Relaxed structures from a DFT study of tricarbonyl(1,3-cyclohexadiene)ruthenium adsorbed on Mo(110), with half a layer of O in threefold hollows (2×1)

They can include metastable forms and reference structures, such as a clean host or a free molecule. Learned potentials proposed many of the starting structures, and made any amorphous part.

A slab (C9H8Mo64O11Ru), relaxed in r2SCAN+rVV10 with the first 32 atoms held:
93
Lattice="10.8912 0 0 -3.6304 10.2683 0 0 0 29" pbc="T T F"
Mo 0.908 1.284 5
Mo 3.63 1.284 5
Mo 6.353 1.284 5
Mo 9.076 1.284 5
Mo 0 3.851 5
Mo 2.723 3.851 5
Mo 5.446 3.851 5
Mo 8.168 3.851 5
Mo -0.908 6.418 5
Mo 1.815 6.418 5
Mo 4.538 6.418 5
Mo 7.261 6.418 5
Mo -1.815 8.985 5
Mo 0.908 8.985 5
Mo 3.63 8.985 5
Mo 6.353 8.985 5
Mo 0 0 7.223
Mo 2.723 0 7.223
Mo 5.446 0 7.223
Mo 8.168 0 7.223
Mo -0.908 2.567 7.223
Mo 1.815 2.567 7.223
Mo 4.538 2.567 7.223
Mo 7.261 2.567 7.223
Mo -1.815 5.134 7.223
Mo 0.908 5.134 7.223
Mo 3.63 5.134 7.223
Mo 6.353 5.134 7.223
Mo -2.723 7.701 7.223
Mo 0 7.701 7.223
Mo 2.723 7.701 7.223
Mo 5.446 7.701 7.223
Mo 3.617 1.304 9.418
Mo 9.059 1.28 9.44
Mo 2.702 3.85 9.397
Mo 1.786 6.416 9.391
Mo 4.519 6.409 9.437
Mo 0.895 9.014 9.408
Mo 0.914 1.31 9.455
Mo 6.36 1.288 9.487
Mo -0.03 3.864 9.488
Mo 5.446 3.859 9.474
Mo 8.157 3.873 9.453
Mo 7.25 6.438 9.487
Mo -0.927 6.453 9.485
Mo -1.827 9.011 9.506
Mo 3.631 8.974 9.479
Mo 6.348 8.978 9.471
Mo 5.364 0.085 11.624
Mo 10.819 0.09 11.625
Mo 4.432 2.632 11.614
Mo 9.907 2.652 11.621
Mo 3.484 5.196 11.568
Mo 2.607 7.788 11.578
Mo 8.195 0 11.746
Mo 1.838 2.518 11.675
Mo 7.277 2.524 11.693
Mo 0.933 5.093 11.659
Mo 6.308 5.079 11.687
Mo 8.978 5.201 11.734
Mo 0.018 7.679 11.651
Mo -0.889 10.229 11.671
Mo 5.429 7.63 11.79
Mo 8.026 7.728 11.875
O 1.393 0.924 12.83
O 6.747 0.923 12.842
O 5.847 3.448 12.818
O 0.408 3.459 12.806
O 4.802 5.93 12.819
O -0.315 6.089 12.825
O 3.901 8.57 12.824
O -1.238 8.657 12.873
C 6.554 8.925 13.237
O 6.025 10.118 13.428
C 7.976 6.114 13.558
O 8.465 5.035 13.895
Ru 6.959 7.501 14.518
H 4.156 7.341 14.841
H 5.468 5.178 15.086
C -2.45 8.331 15.358
C 4.995 7.279 15.522
C 5.742 6.061 15.65
O -1.602 8.829 15.94
H 5.122 9.382 15.851
C 5.546 8.421 16.125
H 7.623 5.317 16.344
C 6.931 6.151 16.4
C 6.244 8.341 17.459
C 6.999 7.01 17.636
H 6.921 9.188 17.572
H 8.042 7.189 17.904
H 5.485 8.454 18.242
H 6.569 6.434 18.463

A slab (C9H8Mo64O11Ru), relaxed in r2SCAN+rVV10 with the first 32 atoms held:
93
Lattice="10.8912 0 0 -3.6304 10.2683 0 0 0 29" pbc="T T F"
Mo 0.908 1.284 5
Mo 3.63 1.284 5
Mo 6.353 1.284 5
Mo 9.076 1.284 5
Mo 0 3.851 5
Mo 2.723 3.851 5
Mo 5.446 3.851 5
Mo 8.168 3.851 5
Mo -0.908 6.418 5
Mo 1.815 6.418 5
Mo 4.538 6.418 5
Mo 7.261 6.418 5
Mo -1.815 8.985 5
Mo 0.908 8.985 5
Mo 3.63 8.985 5
Mo 6.353 8.985 5
Mo 0 0 7.223
Mo 2.723 0 7.223
Mo 5.446 0 7.223
Mo 8.168 0 7.223
Mo -0.908 2.567 7.223
Mo 1.815 2.567 7.223
Mo 4.538 2.567 7.223
Mo 7.261 2.567 7.223
Mo -1.815 5.134 7.223
Mo 0.908 5.134 7.223
Mo 3.63 5.134 7.223
Mo 6.353 5.134 7.223
Mo -2.723 7.701 7.223
Mo 0 7.701 7.223
Mo 2.723 7.701 7.223
Mo 5.446 7.701 7.223
Mo 0.922 1.338 9.432
Mo 3.622 1.3 9.402
Mo 2.71 3.877 9.4
Mo 1.783 6.434 9.403
Mo 0.893 8.983 9.396
Mo 6.36 1.273 9.466
Mo 9.078 1.279 9.49
Mo 8.182 3.85 9.455
Mo -0.004 3.866 9.48
Mo 5.439 3.855 9.463
Mo -0.937 6.438 9.499
Mo 4.52 6.419 9.456
Mo 7.228 6.444 9.453
Mo -1.832 9.004 9.505
Mo 3.625 8.984 9.482
Mo 6.325 8.996 9.474
Mo 5.355 0.056 11.577
Mo -0.037 0.159 11.65
Mo 7.201 2.511 11.634
Mo 1.84 2.557 11.635
Mo 4.421 2.646 11.595
Mo 3.518 5.231 11.581
Mo 8.96 5.252 11.64
Mo 2.613 7.785 11.602
Mo -0.856 10.208 11.648
Mo 0.921 5.088 11.667
Mo 6.335 5.087 11.664
Mo 0 7.658 11.681
Mo 5.415 7.668 11.758
Mo 8.066 7.713 11.753
Mo 9.855 2.615 11.922
Mo 4.613 10.23 11.938
O 6.654 0.914 12.799
O 1.534 0.959 12.804
O 5.823 3.473 12.778
O -0.476 6.032 12.822
O 4.909 5.969 12.804
O 0.58 3.518 12.883
O 3.896 8.505 12.897
O -1.341 8.608 12.857
C 6.566 9.239 13.209
C 8.789 3.183 13.522
O 6.745 7.981 13.491
Ru 9.75 0.576 14.252
O 8.256 3.723 14.413
C 8.01 0.426 14.946
H 1.179 2.126 14.883
H -2.206 9.854 14.943
C 0.492 1.506 15.441
C 0.619 0.091 15.463
O 7.04 0.253 15.535
H -0.899 3.072 15.843
H 6.736 8.594 15.886
C -0.684 2.026 16.02
C 6.776 9.667 16.038
C 9.622 1.439 17.275
C 6.143 10.18 17.306
H 8.573 1.729 17.358
H 5.176 9.697 17.457
H 10.131 1.898 18.131
H 6.775 9.868 18.145

A slab (C9H8Mo64O11Ru), relaxed in r2SCAN+rVV10 with the first 32 atoms held:
93
Lattice="10.8912 0 0 -3.6304 10.2683 0 0 0 29" pbc="T T F"
Mo 0.908 1.284 5
Mo 3.63 1.284 5
Mo 6.353 1.284 5
Mo 9.076 1.284 5
Mo 0 3.851 5
Mo 2.723 3.851 5
Mo 5.446 3.851 5
Mo 8.168 3.851 5
Mo -0.908 6.418 5
Mo 1.815 6.418 5
Mo 4.538 6.418 5
Mo 7.261 6.418 5
Mo -1.815 8.985 5
Mo 0.908 8.985 5
Mo 3.63 8.985 5
Mo 6.353 8.985 5
Mo 0 0 7.223
Mo 2.723 0 7.223
Mo 5.446 0 7.223
Mo 8.168 0 7.223
Mo -0.908 2.567 7.223
Mo 1.815 2.567 7.223
Mo 4.538 2.567 7.223
Mo 7.261 2.567 7.223
Mo -1.815 5.134 7.223
Mo 0.908 5.134 7.223
Mo 3.63 5.134 7.223
Mo 6.353 5.134 7.223
Mo -2.723 7.701 7.223
Mo 0 7.701 7.223
Mo 2.723 7.701 7.223
Mo 5.446 7.701 7.223
Mo 3.627 1.3 9.408
Mo 2.694 3.856 9.411
Mo 1.797 6.441 9.423
Mo 7.247 6.43 9.444
Mo -1.796 9.019 9.444
Mo 0.893 8.997 9.415
Mo 6.333 8.991 9.438
Mo 0.889 1.301 9.491
Mo 6.349 1.284 9.471
Mo 9.058 1.298 9.454
Mo 5.434 3.844 9.464
Mo 8.163 3.848 9.476
Mo -0.014 3.878 9.498
Mo -0.922 6.444 9.505
Mo 4.515 6.427 9.48
Mo 3.636 8.986 9.483
Mo 5.352 0.081 11.602
Mo 10.828 0.103 11.634
Mo 4.449 2.658 11.603
Mo 6.228 5.072 11.636
Mo 3.483 5.208 11.615
Mo 2.622 7.789 11.63
Mo 8.085 7.849 11.606
Mo 1.864 2.538 11.678
Mo 9.939 2.579 11.717
Mo 0.896 5.082 11.684
Mo 0.014 7.652 11.69
Mo -0.871 10.231 11.666
Mo 4.555 10.2 11.69
Mo 7.301 2.551 11.773
Mo 8.82 5.187 11.796
Mo 5.483 7.68 11.753
O 6.744 0.841 12.804
O 1.361 0.901 12.82
O 5.819 3.449 12.847
O 4.835 5.992 12.819
O -1.323 8.643 12.831
O 4.021 8.602 12.843
O 0.555 3.462 12.87
O -0.408 6.048 12.934
C 7.746 6.364 13.224
C 8.882 3.795 13.331
O 6.977 7.386 13.458
O 8.695 2.572 13.605
H 1.604 5.643 14.338
H 0.746 7.793 14.322
Ru -1.852 5.442 14.503
C 1.198 5.903 15.322
C 0.607 7.327 15.306
C 7.535 4.834 15.387
H -1.332 8.363 15.555
H 0.575 3.811 15.673
C -0.83 7.415 15.714
C 0.249 4.84 15.778
O 6.588 4.459 15.912
H 2.063 5.858 15.996
H 1.161 7.977 15.994
C -0.851 5.12 16.547
C -1.421 6.463 16.507
H -2.334 6.674 17.048
H -1.351 4.345 17.112

A slab (C9H8Mo64O11Ru), relaxed in r2SCAN+rVV10 with the first 32 atoms held:
93
Lattice="10.8912 0 0 -3.6304 10.2683 0 0 0 29" pbc="T T F"
Mo 0.908 1.284 5
Mo 3.63 1.284 5
Mo 6.353 1.284 5
Mo 9.076 1.284 5
Mo 0 3.851 5
Mo 2.723 3.851 5
Mo 5.446 3.851 5
Mo 8.168 3.851 5
Mo -0.908 6.418 5
Mo 1.815 6.418 5
Mo 4.538 6.418 5
Mo 7.261 6.418 5
Mo -1.815 8.985 5
Mo 0.908 8.985 5
Mo 3.63 8.985 5
Mo 6.353 8.985 5
Mo 0 0 7.223
Mo 2.723 0 7.223
Mo 5.446 0 7.223
Mo 8.168 0 7.223
Mo -0.908 2.567 7.223
Mo 1.815 2.567 7.223
Mo 4.538 2.567 7.223
Mo 7.261 2.567 7.223
Mo -1.815 5.134 7.223
Mo 0.908 5.134 7.223
Mo 3.63 5.134 7.223
Mo 6.353 5.134 7.223
Mo -2.723 7.701 7.223
Mo 0 7.701 7.223
Mo 2.723 7.701 7.223
Mo 5.446 7.701 7.223
Mo 0.888 1.275 9.437
Mo 9.047 1.282 9.391
Mo 8.155 3.88 9.408
Mo 1.798 6.414 9.44
Mo 7.248 6.438 9.418
Mo 6.332 8.985 9.397
Mo 3.619 1.304 9.487
Mo 6.334 1.319 9.486
Mo 0 3.84 9.479
Mo 2.717 3.844 9.471
Mo 5.433 3.877 9.506
Mo -0.901 6.423 9.486
Mo 4.545 6.444 9.455
Mo -1.814 8.993 9.474
Mo 0.896 9.007 9.453
Mo 3.6 8.998 9.488
Mo 10.745 0.062 11.568
Mo 9.867 2.655 11.578
Mo 3.558 5.225 11.625
Mo 8.994 5.219 11.624
Mo 2.646 7.787 11.621
Mo 8.062 7.766 11.613
Mo 5.347 0.068 11.735
Mo 7.279 2.545 11.651
Mo 0.933 5.134 11.746
Mo 6.371 5.095 11.67
Mo 0.016 7.658 11.693
Mo 5.468 7.652 11.675
Mo -0.953 10.213 11.687
Mo 4.563 10.227 11.66
Mo 1.798 2.497 11.792
Mo 4.396 2.593 11.876
O 1.172 0.795 12.819
O 6.945 0.956 12.825
O 0.269 3.436 12.824
O -0.515 6.057 12.842
O 5.023 6.058 12.83
O -1.414 8.582 12.818
O 4.038 8.594 12.806
O 6.023 3.524 12.873
C 2.921 3.792 13.234
O 2.392 4.986 13.426
C 4.347 0.983 13.561
O 1.204 10.172 13.897
Ru 3.326 2.37 14.518
H 0.523 2.199 14.837
H 1.844 0.042 15.091
C 4.803 3.212 15.356
C 1.361 2.143 15.52
C 2.113 0.929 15.653
H 1.478 4.247 15.841
O 5.647 3.717 15.938
C 1.906 3.289 16.12
H 3.997 0.196 16.352
C 3.301 1.027 16.404
C 2.601 3.216 17.455
C 3.364 1.891 17.637
H 3.273 4.069 17.568
H 4.406 2.078 17.903
H 1.84 3.326 18.236
H 2.938 1.315 18.466

A slab (C9H8Mo64O11Ru), relaxed in r2SCAN+rVV10 with the first 32 atoms held:
93
Lattice="10.8912 0 0 -3.6304 10.2683 0 0 0 29" pbc="T T F"
Mo 0.908 1.284 5
Mo 3.63 1.284 5
Mo 6.353 1.284 5
Mo 9.076 1.284 5
Mo 0 3.851 5
Mo 2.723 3.851 5
Mo 5.446 3.851 5
Mo 8.168 3.851 5
Mo -0.908 6.418 5
Mo 1.815 6.418 5
Mo 4.538 6.418 5
Mo 7.261 6.418 5
Mo -1.815 8.985 5
Mo 0.908 8.985 5
Mo 3.63 8.985 5
Mo 6.353 8.985 5
Mo 0 0 7.223
Mo 2.723 0 7.223
Mo 5.446 0 7.223
Mo 8.168 0 7.223
Mo -0.908 2.567 7.223
Mo 1.815 2.567 7.223
Mo 4.538 2.567 7.223
Mo 7.261 2.567 7.223
Mo -1.815 5.134 7.223
Mo 0.908 5.134 7.223
Mo 3.63 5.134 7.223
Mo 6.353 5.134 7.223
Mo -2.723 7.701 7.223
Mo 0 7.701 7.223
Mo 2.723 7.701 7.223
Mo 5.446 7.701 7.223
Mo 3.612 1.298 9.428
Mo 9.057 1.297 9.43
Mo 2.703 3.866 9.428
Mo 8.149 3.865 9.428
Mo 1.794 6.432 9.43
Mo 7.243 6.431 9.432
Mo 0.889 8.998 9.429
Mo 6.337 8.999 9.435
Mo 0.902 1.291 9.484
Mo 6.348 1.29 9.484
Mo -0.006 3.859 9.483
Mo 5.441 3.857 9.483
Mo -0.916 6.428 9.488
Mo 4.534 6.425 9.482
Mo -1.823 8.993 9.489
Mo 3.628 8.992 9.485
Mo 5.336 0.079 11.63
Mo 10.781 0.083 11.634
Mo 4.432 2.647 11.629
Mo 9.873 2.65 11.623
Mo 3.515 5.21 11.626
Mo 8.966 5.213 11.634
Mo 2.606 7.777 11.63
Mo 8.057 7.77 11.647
Mo 1.836 2.542 11.692
Mo 7.281 2.534 11.698
Mo 0.922 5.104 11.701
Mo 6.37 5.098 11.693
Mo 0.018 7.67 11.7
Mo 5.46 7.67 11.692
Mo -0.884 10.237 11.693
Mo 4.556 10.237 11.702
O 1.328 0.925 12.807
O 6.749 0.912 12.818
O 0.394 3.474 12.813
O 5.844 3.478 12.812
O -0.515 6.048 12.819
O 4.932 6.037 12.804
O -1.409 8.622 12.818
O 4.023 8.603 12.81
H 6.963 7.774 13.945
H 10.122 1.151 14.421
C 9.912 0.184 14.868
H 4.996 7.148 14.941
H -2.566 9.774 14.933
C 6.986 8.027 15.039
C 7.308 9.49 15.178
H 7.802 0.566 15.299
H 7.795 7.417 15.445
C 4.995 10.136 15.379
C 5.629 7.677 15.662
C 4.917 8.926 16.133
H 5.766 6.999 16.506
H 3.991 8.756 16.673
Ru 10.058 0.042 17.044
C 0.527 1.37 17.269
O 1.366 2.142 17.369
C 8.852 0.917 18.248
C 7.114 8.998 18.246
O 7.514 8.157 18.91
O 8.107 1.417 18.958

A slab (C9H8Mo64O11Ru), relaxed in r2SCAN+rVV10 with the first 32 atoms held:
93
Lattice="10.8912 0 0 -3.6304 10.2683 0 0 0 29" pbc="T T F"
Mo 0.908 1.284 5
Mo 3.63 1.284 5
Mo 6.353 1.284 5
Mo 9.076 1.284 5
Mo 0 3.851 5
Mo 2.723 3.851 5
Mo 5.446 3.851 5
Mo 8.168 3.851 5
Mo -0.908 6.418 5
Mo 1.815 6.418 5
Mo 4.538 6.418 5
Mo 7.261 6.418 5
Mo -1.815 8.985 5
Mo 0.908 8.985 5
Mo 3.63 8.985 5
Mo 6.353 8.985 5
Mo 0 0 7.223
Mo 2.723 0 7.223
Mo 5.446 0 7.223
Mo 8.168 0 7.223
Mo -0.908 2.567 7.223
Mo 1.815 2.567 7.223
Mo 4.538 2.567 7.223
Mo 7.261 2.567 7.223
Mo -1.815 5.134 7.223
Mo 0.908 5.134 7.223
Mo 3.63 5.134 7.223
Mo 6.353 5.134 7.223
Mo -2.723 7.701 7.223
Mo 0 7.701 7.223
Mo 2.723 7.701 7.223
Mo 5.446 7.701 7.223
Mo 3.63 1.301 9.44
Mo 9.06 1.302 9.412
Mo 8.157 3.876 9.403
Mo 7.242 6.445 9.409
Mo 0.896 8.973 9.437
Mo 6.331 9 9.42
Mo 0.898 1.292 9.472
Mo 6.355 1.329 9.454
Mo -0.007 3.859 9.469
Mo 2.733 3.853 9.456
Mo 5.451 3.87 9.482
Mo -0.92 6.415 9.465
Mo 1.794 6.438 9.454
Mo 4.516 6.441 9.504
Mo -1.814 8.989 9.48
Mo 3.616 9.006 9.509
Mo 5.313 0.062 11.596
Mo 10.755 0.082 11.606
Mo 7.279 2.547 11.644
Mo 9.868 2.647 11.621
Mo 3.535 5.228 11.643
Mo 8.979 5.232 11.592
Mo 8.064 7.775 11.616
Mo 1.773 2.505 11.662
Mo 0.907 5.098 11.679
Mo 6.373 5.095 11.661
Mo 0.019 7.681 11.742
Mo 2.636 7.729 11.743
Mo 5.46 7.669 11.692
Mo -0.949 10.242 11.683
Mo 4.55 10.213 11.693
Mo 4.402 2.6 11.935
O 1.268 0.879 12.815
O 0.387 3.474 12.804
O -0.529 5.992 12.811
O 4.994 6.032 12.824
O -1.467 8.595 12.818
O 6.846 0.952 12.871
O 6.058 3.532 12.877
O 4.128 8.6 12.885
C 1.447 9.183 13.299
C 3.399 3.212 13.548
O 1.283 7.973 13.626
Ru 5.153 0.666 14.212
H 8.041 2.614 14.344
H 8.541 0.368 14.617
O 2.964 3.595 14.56
C 3.457 0.385 14.912
C 7.74 2.262 15.34
O 2.455 0.188 15.437
H 6.074 3.71 15.38
C 8 0.751 15.486
C 6.335 2.682 15.601
H 3.264 9.118 15.712
C 3.135 10.195 15.726
H 8.379 2.83 16.027
C 5.419 1.887 16.231
H 8.659 0.563 16.342
C 5.659 0.461 16.372
H 4.479 2.303 16.572
H 1.332 10.111 16.921

A slab (C9H8Mo64O11Ru), relaxed in r2SCAN+rVV10 with the first 32 atoms held:
93
Lattice="10.8912 0 0 -3.6304 10.2683 0 0 0 29" pbc="T T F"
Mo 0.908 1.284 5
Mo 3.63 1.284 5
Mo 6.353 1.284 5
Mo 9.076 1.284 5
Mo 0 3.851 5
Mo 2.723 3.851 5
Mo 5.446 3.851 5
Mo 8.168 3.851 5
Mo -0.908 6.418 5
Mo 1.815 6.418 5
Mo 4.538 6.418 5
Mo 7.261 6.418 5
Mo -1.815 8.985 5
Mo 0.908 8.985 5
Mo 3.63 8.985 5
Mo 6.353 8.985 5
Mo 0 0 7.223
Mo 2.723 0 7.223
Mo 5.446 0 7.223
Mo 8.168 0 7.223
Mo -0.908 2.567 7.223
Mo 1.815 2.567 7.223
Mo 4.538 2.567 7.223
Mo 7.261 2.567 7.223
Mo -1.815 5.134 7.223
Mo 0.908 5.134 7.223
Mo 3.63 5.134 7.223
Mo 6.353 5.134 7.223
Mo -2.723 7.701 7.223
Mo 0 7.701 7.223
Mo 2.723 7.701 7.223
Mo 5.446 7.701 7.223
Mo 3.623 1.294 9.441
Mo 6.36 1.334 9.445
Mo 9.06 1.3 9.416
Mo 2.725 3.858 9.446
Mo 8.157 3.879 9.408
Mo 7.24 6.441 9.411
Mo 0.888 8.975 9.432
Mo 6.337 9 9.423
Mo 0.903 1.289 9.481
Mo -0.009 3.857 9.472
Mo 5.452 3.872 9.469
Mo -0.919 6.415 9.468
Mo 1.794 6.437 9.453
Mo 4.513 6.444 9.505
Mo -1.82 8.985 9.483
Mo 3.62 9.005 9.503
Mo 5.338 0.034 11.577
Mo 10.774 0.082 11.612
Mo 9.864 2.644 11.624
Mo 3.53 5.211 11.643
Mo 8.97 5.225 11.598
Mo 8.063 7.78 11.622
Mo 1.763 2.506 11.657
Mo 7.275 2.533 11.657
Mo 0.902 5.096 11.685
Mo 6.37 5.087 11.666
Mo 0.001 7.668 11.727
Mo 2.62 7.731 11.739
Mo 5.457 7.66 11.687
Mo 4.548 10.219 11.698
Mo -0.892 10.251 11.736
Mo 4.403 2.641 11.84
O 1.281 0.885 12.823
O 0.385 3.475 12.807
O -0.532 5.992 12.813
O 4.981 6.027 12.82
O -1.464 8.591 12.826
O 6.817 0.94 12.862
O 6.03 3.51 12.869
O 4.115 8.588 12.866
C 1.421 9.203 13.392
C 3.435 3.193 13.512
O 1.286 7.992 13.665
Ru 5.03 0.707 14.122
H 8.846 0.491 14.181
O 3.011 3.563 14.533
C 3.447 0.463 15.024
H 8.979 2.918 15.069
C 8.636 0.741 15.239
C 8.223 2.171 15.293
H 4.037 9.069 15.274
O 2.491 0.295 15.641
C 6.971 2.564 15.604
H 6.717 3.618 15.603
H 9.611 0.622 15.722
C 3.995 10.011 15.824
C 6.204 0.234 15.946
C 5.934 1.617 15.964
H 5.074 2.001 16.504
H 1.929 9.849 16.525
H 4.298 9.769 16.851

A slab (C9H8Mo64O11Ru), relaxed in rev-vdW-DF2 with the first 32 atoms held:
93
Lattice="10.9054 0 0 -3.6351 10.2817 0 0 0 29.0377" pbc="T T F"
Mo 0.909 1.286 5.007
Mo 3.635 1.286 5.007
Mo 6.361 1.286 5.007
Mo 9.088 1.286 5.007
Mo 0 3.856 5.007
Mo 2.727 3.856 5.007
Mo 5.453 3.856 5.007
Mo 8.179 3.856 5.007
Mo -0.909 6.426 5.007
Mo 1.817 6.426 5.007
Mo 4.544 6.426 5.007
Mo 7.27 6.426 5.007
Mo -1.817 8.997 5.007
Mo 0.909 8.997 5.007
Mo 3.635 8.997 5.007
Mo 6.361 8.997 5.007
Mo 0 0 7.232
Mo 2.727 0 7.232
Mo 5.453 0 7.232
Mo 8.179 0 7.232
Mo -0.909 2.57 7.232
Mo 1.817 2.57 7.232
Mo 4.544 2.57 7.232
Mo 7.27 2.57 7.232
Mo -1.817 5.141 7.232
Mo 0.909 5.141 7.232
Mo 3.635 5.141 7.232
Mo 6.361 5.141 7.232
Mo -2.727 7.711 7.232
Mo 0 7.711 7.232
Mo 2.727 7.711 7.232
Mo 5.453 7.711 7.232
Mo 0.887 1.272 9.442
Mo 9.056 1.285 9.401
Mo 8.165 3.885 9.416
Mo 7.254 6.444 9.427
Mo 6.333 8.994 9.401
Mo 3.623 1.298 9.504
Mo 6.34 1.316 9.496
Mo -0.003 3.849 9.493
Mo 2.721 3.85 9.48
Mo 5.443 3.88 9.506
Mo -0.9 6.429 9.5
Mo 1.804 6.421 9.461
Mo 4.548 6.447 9.472
Mo -1.835 8.998 9.471
Mo 0.879 9.025 9.471
Mo 3.604 9.009 9.498
Mo 10.773 0.062 11.577
Mo 9.871 2.67 11.589
Mo 9.009 5.235 11.633
Mo 2.654 7.792 11.64
Mo 8.092 7.834 11.617
Mo 5.381 0.026 11.739
Mo 7.274 2.542 11.655
Mo 6.382 5.111 11.673
Mo 3.564 5.212 11.666
Mo 0.001 7.683 11.714
Mo 5.473 7.663 11.678
Mo 4.567 10.247 11.673
Mo 2.727 0.012 11.8
Mo 1.769 2.517 11.766
Mo 0.947 5.153 11.78
Mo 4.429 2.635 11.854
O 6.927 0.961 12.844
O 0.262 3.461 12.838
O 4.072 8.606 12.827
O 1.123 0.837 12.86
O 6.03 3.533 12.883
O -0.517 6.066 12.866
O 5.044 6.069 12.856
O -1.409 8.576 12.876
C 2.922 3.648 13.22
C 4.078 0.505 13.498
O 2.457 4.878 13.47
O 1.297 9.962 13.901
Ru 3.295 2.116 14.457
H 0.52 2.444 14.962
H 1.49 0.081 15.181
C 4.939 2.647 15.201
C 1.384 2.248 15.6
C 1.937 0.925 15.709
O 5.899 2.953 15.763
H 1.878 4.317 15.874
C 2.148 3.295 16.15
H 0.097 10.174 16.3
C 3.179 0.832 16.381
C 2.929 3.122 17.427
H 3.757 3.847 17.456
C 3.455 1.681 17.599
H 4.531 1.681 17.822
H 2.265 3.393 18.268
H 2.965 1.192 18.459

A slab (C9H8Mo64O11Ru), relaxed in vdW-DF2 with the first 32 atoms held:
93
Lattice="11.1831 0 0 -3.7277 10.5435 0 0 0 29.7772" pbc="T T F"
Mo 0.932 1.318 5.134
Mo 3.727 1.318 5.134
Mo 6.523 1.318 5.134
Mo 9.319 1.318 5.134
Mo 0 3.954 5.134
Mo 2.796 3.954 5.134
Mo 5.592 3.954 5.134
Mo 8.387 3.954 5.134
Mo -0.932 6.59 5.134
Mo 1.864 6.59 5.134
Mo 4.66 6.59 5.134
Mo 7.456 6.59 5.134
Mo -1.864 9.226 5.134
Mo 0.932 9.226 5.134
Mo 3.727 9.226 5.134
Mo 6.523 9.226 5.134
Mo 0 0 7.417
Mo 2.796 0 7.417
Mo 5.592 0 7.417
Mo 8.387 0 7.417
Mo -0.932 2.636 7.417
Mo 1.864 2.636 7.417
Mo 4.66 2.636 7.417
Mo 7.456 2.636 7.417
Mo -1.864 5.272 7.417
Mo 0.932 5.272 7.417
Mo 3.727 5.272 7.417
Mo 6.523 5.272 7.417
Mo -2.796 7.907 7.417
Mo 0 7.907 7.417
Mo 2.796 7.907 7.417
Mo 5.592 7.907 7.417
Mo 0.933 1.326 9.725
Mo 3.725 1.329 9.696
Mo 6.506 1.335 9.748
Mo 9.295 1.333 9.666
Mo -0.011 3.959 9.727
Mo 2.806 3.963 9.717
Mo 8.365 3.975 9.664
Mo -0.933 6.599 9.734
Mo 1.853 6.594 9.684
Mo 4.659 6.605 9.732
Mo 7.435 6.617 9.668
Mo -1.864 9.232 9.734
Mo 0.916 9.24 9.691
Mo 3.712 9.235 9.74
Mo 6.504 9.248 9.657
Mo 5.581 3.974 9.763
Mo 11.027 0.071 11.912
Mo 10.096 2.73 11.922
Mo 9.181 5.359 11.929
Mo 2.67 7.953 11.945
Mo 8.254 7.999 11.929
Mo 5.448 0.086 11.977
Mo 1.829 2.569 11.966
Mo 7.478 2.61 11.98
Mo 0.924 5.232 11.988
Mo 6.551 5.241 11.985
Mo 3.548 5.353 12.038
Mo 0.026 7.864 12.01
Mo 5.622 7.877 11.982
Mo -0.932 10.493 12.012
Mo 4.68 10.504 11.99
Mo 4.476 2.623 12.141
O 1.275 0.877 13.119
O 6.994 0.945 13.131
O 0.404 3.551 13.128
O -0.539 6.193 13.129
O 5.157 6.265 13.133
O -1.468 8.813 13.142
O 4.112 8.83 13.112
O 6.137 3.615 13.158
C 3.596 3.399 14.064
O 3.267 4.572 14.223
C 4.757 0.19 14.9
O 1.539 9.691 15.014
H 0.914 2.354 15.263
Ru 3.811 1.838 15.441
H -2.14 10.472 15.672
C 1.62 2.089 16.039
C 5.435 2.675 16.146
C 1.999 0.736 16.264
H 2.23 4.107 16.471
O 6.346 3.165 16.656
C 2.358 3.073 16.77
C 3.058 0.546 17.216
H -0.237 10.097 17.278
C 2.717 2.848 18.233
C 3.111 1.367 18.497
H 3.53 3.52 18.517
H 4.112 1.302 18.929
H 1.855 3.127 18.851
H 2.429 0.915 19.229
